Relaxed crystal structures

ZnNiCr4S8 (F-43m), relaxed in r2SCAN:
{"group": "F-43m", "cell": {"a": 9.935}, "sites": [["Zn", "4a", 0, 0, 0], ["Ni", "4c", 0.25, 0.25, 0.25], ["Cr", "16e", 0.6243, 0.6243, 0.6243], ["S", "16e", 0.3824, 0.3824, 0.3824], ["S", "16e", 0.8654, 0.8654, 0.8654]]}

CuGaCr4S8 (F-43m), relaxed in r2SCAN:
{"group": "F-43m", "cell": {"a": 9.943}, "sites": [["Ga", "4a", 0, 0, 0], ["Cu", "4c", 0.25, 0.25, 0.25], ["Cr", "16e", 0.6217, 0.6217, 0.6217], ["S", "16e", 0.3832, 0.3832, 0.3832], ["S", "16e", 0.8669, 0.8669, 0.8669]]}

NiFeCr4S8 (P2/m), relaxed in r2SCAN:
{"group": "P2/m", "cell": {"a": 5.922, "b": 3.452, "c": 11.236, "beta": 91}, "sites": [["Ni", "1a", 0, 0, 0], ["Fe", "1h", 0.5, 0.5, 0.5], ["Cr", "2m", 0.9798, 0, 0.2573], ["Cr", "2n", 0.4815, 0.5, 0.7628], ["S", "2m", 0.3418, 0, 0.3603], ["S", "2n", 0.8435, 0.5, 0.8676], ["S", "2m", 0.3271, 0, 0.8798], ["S", "2n", 0.8294, 0.5, 0.3751]]}

FeCr4VS8 (P2/m), relaxed in r2SCAN:
{"group": "P2/m", "cell": {"a": 6.037, "b": 3.426, "c": 11.379, "beta": 90.53}, "sites": [["V", "1a", 0, 0, 0], ["Fe", "1h", 0.5, 0.5, 0.5], ["Cr", "2m", 0.9818, 0, 0.258], ["Cr", "2n", 0.4877, 0.5, 0.7597], ["S", "2m", 0.3365, 0, 0.3644], ["S", "2n", 0.8386, 0.5, 0.8657], ["S", "2m", 0.3285, 0, 0.8732], ["S", "2n", 0.8218, 0.5, 0.3722]]}

FeCr4VS8 (P2/m), relaxed in HSE06:
{"group": "P2/m", "cell": {"a": 6.043, "b": 3.44, "c": 11.55, "beta": 90.42}, "sites": [["V", "1a", 0, 0, 0], ["Fe", "1h", 0.5, 0.5, 0.5], ["Cr", "2m", 0.9834, 0, 0.2572], ["Cr", "2n", 0.4887, 0.5, 0.7602], ["S", "2m", 0.3373, 0, 0.3618], ["S", "2n", 0.8394, 0.5, 0.8641], ["S", "2m", 0.3274, 0, 0.8709], ["S", "2n", 0.822, 0.5, 0.3686]]}

TlCr4VS8 (C2/m), relaxed in r2SCAN:
{"group": "C2/m", "cell": {"a": 17.798, "b": 3.465, "c": 8.734, "beta": 104.61}, "sites": [["Tl", "2b", 0, 0.5, 0], ["V", "2c", 0, 0, 0.5], ["Cr", "4i", 0.3438, 0, 0.5259], ["Cr", "4i", 0.2949, 0, 0.1652], ["S", "4i", 0.4235, 0, 0.3441], ["S", "4i", 0.2377, 0, 0.6531], ["S", "4i", 0.1706, 0, -0.0128], ["S", "4i", 0.0859, 0, 0.3222]]}

LiCr4MoS8 (P2/m), relaxed in r2SCAN:
{"group": "P2/m", "cell": {"a": 6.029, "b": 3.405, "c": 11.827, "beta": 90.83}, "sites": [["Mo", "1a", 0, 0, 0], ["Li", "1h", 0.5, 0.5, 0.5], ["Cr", "2m", 0.9946, 0, 0.2518], ["Cr", "2n", 0.478, 0.5, 0.7592], ["S", "2m", 0.3448, 0, 0.3512], ["S", "2n", 0.825, 0.5, 0.8738], ["S", "2m", 0.3221, 0, 0.8743], ["S", "2n", 0.8379, 0.5, 0.3611]]}

CoCr4VS8 (P2/m), relaxed in r2SCAN:
{"group": "P2/m", "cell": {"a": 6.02, "b": 3.426, "c": 11.247, "beta": 90.46}, "sites": [["V", "1a", 0, 0, 0], ["Co", "1h", 0.5, 0.5, 0.5], ["Cr", "2m", 0.9829, 0, 0.2609], ["Cr", "2n", 0.4877, 0.5, 0.7555], ["S", "2m", 0.337, 0, 0.3685], ["S", "2n", 0.838, 0.5, 0.8643], ["S", "2m", 0.3286, 0, 0.8713], ["S", "2n", 0.8227, 0.5, 0.3762]]}

MnCr4VS8 (P2/m), relaxed in r2SCAN:
{"group": "P2/m", "cell": {"a": 6.038, "b": 3.444, "c": 11.541, "beta": 90.54}, "sites": [["V", "1a", 0, 0, 0], ["Mn", "1h", 0.5, 0.5, 0.5], ["Cr", "2m", 0.9856, 0, 0.253], ["Cr", "2n", 0.4863, 0.5, 0.7615], ["S", "2m", 0.3375, 0, 0.3592], ["S", "2n", 0.8364, 0.5, 0.8684], ["S", "2m", 0.3274, 0, 0.8737], ["S", "2n", 0.8279, 0.5, 0.3663]]}

MgCr4VS8 (P2/m), relaxed in r2SCAN:
{"group": "P2/m", "cell": {"a": 5.986, "b": 3.453, "c": 11.752, "beta": 88.71}, "sites": [["V", "1a", 0, 0, 0], ["Mg", "1c", 0, 0, 0.5], ["Cr", "2m", -0.0029, 0, 0.2424], ["Cr", "2n", 0.5006, 0.5, 0.756], ["S", "2m", 0.3247, 0, 0.3557], ["S", "2n", 0.828, 0.5, 0.8758], ["S", "2m", 0.3289, 0, 0.8685], ["S", "2n", 0.8284, 0.5, 0.3616]]}

FeCr4VS8 (P2/m), relaxed in r2SCAN:
{"group": "P2/m", "cell": {"a": 5.972, "b": 3.438, "c": 11.492, "beta": 88.54}, "sites": [["V", "1a", 0, 0, 0], ["Fe", "1c", 0, 0, 0.5], ["Cr", "2m", 0.9973, 0, 0.2484], ["Cr", "2n", 0.5011, 0.5, 0.7493], ["S", "2m", 0.3224, 0, 0.3655], ["S", "2n", 0.8267, 0.5, 0.8735], ["S", "2m", 0.3287, 0, 0.8646], ["S", "2n", 0.829, 0.5, 0.3702]]}

MnCr4VS8 (P2/m), relaxed in HSE06:
{"group": "P2/m", "cell": {"a": 6.002, "b": 3.46, "c": 11.779, "beta": 88.45}, "sites": [["V", "1a", 0, 0, 0], ["Mn", "1c", 0, 0, 0.5], ["Cr", "2m", 0.9963, 0, 0.2452], ["Cr", "2n", 0.5019, 0.5, 0.7545], ["S", "2m", 0.3228, 0, 0.3565], ["S", "2n", 0.8288, 0.5, 0.8731], ["S", "2m", 0.3282, 0, 0.8652], ["S", "2n", 0.8263, 0.5, 0.3629]]}

MnCr4VS8 (Pm), relaxed in r2SCAN:
{"group": "Pm", "cell": {"a": 6.027, "b": 3.473, "c": 11.415, "beta": 90.91}, "sites": [["Cr", "1a", 0, 0, 0], ["Mn", "1b", 0.4901, 0.5, 0.4899], ["V", "1a", 0.9681, 0, 0.2477], ["Cr", "1a", 0.0065, 0, 0.7351], ["Cr", "1b", 0.4822, 0.5, 0.757], ["Cr", "1b", 0.5237, 0.5, 0.2258], ["S", "1a", 0.339, 0, 0.3457], ["S", "1a", 0.6513, 0, 0.6377], ["S", "1b", 0.8394, 0.5, 0.8662], ["S", "1b", 0.1566, 0.5, 0.1189], ["S", "1a", 0.3159, 0, 0.8671], ["S", "1a", 0.6601, 0, 0.107], ["S", "1b", 0.8195, 0.5, 0.3662], ["S", "1b", 0.1661, 0.5, 0.6272]]}

MnCr4VS8 (C2/m), relaxed in r2SCAN:
{"group": "C2/m", "cell": {"a": 13.054, "b": 3.447, "c": 12.085, "beta": 118.07}, "sites": [["V", "2a", 0, 0, 0], ["Mn", "2c", 0, 0, 0.5], ["Cr", "4i", 0.2559, 0, 0.1196], ["Cr", "4i", 0.2593, 0, 0.6234], ["S", "4i", 0.8708, 0, 0.0999], ["S", "4i", 0.8703, 0, 0.598], ["S", "4i", 0.3602, 0, 0.3482], ["S", "4i", 0.3668, 0, 0.8526]]}
